Relaxed structures from a DFT study of the reaction O-HfBr3* + H2O + H2O → O-HfBr2(OH)* + HBr + H2O (co-reactant's ligand exchange; following O-H* + HfBr4 → O-HfBr3* + HBr; the grafted Hf is bonded to one O and one OH of the surface) on α-cristobalite SiO2(101) with 4.9 single silanols per nm²

They can include metastable forms and reference structures, such as a clean host or a free molecule. Learned potentials proposed many of the starting structures, and made any amorphous part.

A slab (Br2H16HfO65Si32), relaxed in r2SCAN+rVV10 with the first 40 atoms held:
116
Lattice="12.8567 0 0 -2.0524 12.6918 0 0 0 25" pbc="T T F"
H 7.08 2.814 6
H 3.353 5.987 6
H -0.375 9.16 6
H 8.755 12.333 6
H 1.73 0.184 6.474
H 10.859 3.357 6.474
H 7.132 6.53 6.474
H 3.405 9.703 6.474
O 5.86 1.102 7.332
O 2.133 4.275 7.332
O 11.262 7.448 7.332
O 7.535 10.621 7.332
Si 6.589 2.542 7.355
Si 2.862 5.715 7.355
Si -0.866 8.888 7.355
Si 8.264 12.061 7.355
Si 2.254 0.294 7.843
O 9.266 0.518 7.774
Si 11.383 3.467 7.843
O 5.539 3.691 7.774
Si 7.656 6.64 7.843
O 1.812 6.864 7.774
Si 3.929 9.813 7.843
O 10.942 10.037 7.774
O 0 2.816 7.898
O 9.129 5.989 7.898
O 5.402 9.162 7.898
O 1.675 12.335 7.898
Si 5.232 0.017 8.345
O 2.383 1.84 8.29
Si 1.505 3.19 8.345
O 11.512 5.013 8.29
Si 10.634 6.363 8.345
O 7.785 8.186 8.29
Si 6.907 9.536 8.345
O 4.058 11.358 8.29
O 7.806 2.577 8.414
O 4.078 5.75 8.414
O 0.351 8.923 8.414
O 9.48 12.096 8.414
Si 1.646 8.063 8.846
Si 9.105 1.718 8.857
O 10.408 2.672 8.865
Si 5.378 4.896 8.858
O 6.683 5.845 8.863
O 2.951 9.017 8.867
Si 10.781 11.239 8.852
O -0.774 12.196 8.862
O 5.233 0.649 9.835
O 1.53 3.832 9.821
O 10.642 6.999 9.827
O 6.978 10.166 9.824
O 1.408 7.461 10.324
O 10.605 10.663 10.348
O 8.91 1.15 10.362
O 5.181 4.373 10.375
O 0.065 2.16 11.221
O 5.515 8.458 11.178
Si 4.571 0.404 11.285
Si 0.852 3.575 11.256
O 9.242 5.31 11.267
Si 9.996 6.746 11.281
Si 6.308 9.868 11.253
O 1.715 11.69 11.252
O -0.167 4.779 11.592
O 8.968 7.94 11.634
O 5.267 11.074 11.556
O 3.599 1.623 11.679
Si 1.913 7.656 11.845
Si 9.391 1.334 11.9
Si 5.656 4.573 11.915
Si 11.072 10.875 11.885
O 3.39 7.035 12.023
O 10.87 0.741 12.13
O 7.125 3.95 12.127
O -0.322 10.24 12.144
O 2.052 9.224 12.208
O 9.463 2.888 12.32
Si 4.904 7.497 12.337
O -1.65 12.443 12.253
O 5.759 0.35 12.394
Si 12.419 1.122 12.368
O 2.007 3.588 12.383
Si 8.672 4.295 12.404
O 5.76 6.126 12.361
O 11.173 6.78 12.388
O 7.422 9.882 12.418
Si 1.23 10.605 12.36
Si 5.04 12.197 12.683
O 8.355 0.487 12.833
Si 3.343 2.779 12.796
Si -0.385 5.893 12.751
O 0.899 6.879 12.834
Si 8.782 9.067 12.794
O 10.003 10.123 12.822
O 4.611 3.776 12.855
O 5.063 8.368 13.698
O -0.219 1.819 13.824
O 1.591 11.218 13.815
O 8.846 4.987 13.864
H 5.096 10.428 14.072
O 4.702 11.323 14.076
H 0.659 1.724 14.218
O 2.982 2.153 14.244
H 9.743 5.045 14.217
O -0.725 5.167 14.165
H -0.39 4.274 14.302
H 8.339 7.508 14.332
O 8.686 8.402 14.258
H 4.409 8.439 14.418
H 3.699 1.842 14.818
Hf 2.763 11.276 15.335
O 3.576 9.5 15.639
Br 5.609 0.94 15.931
H 3.269 8.965 16.377
Br 1.121 11.032 17.198
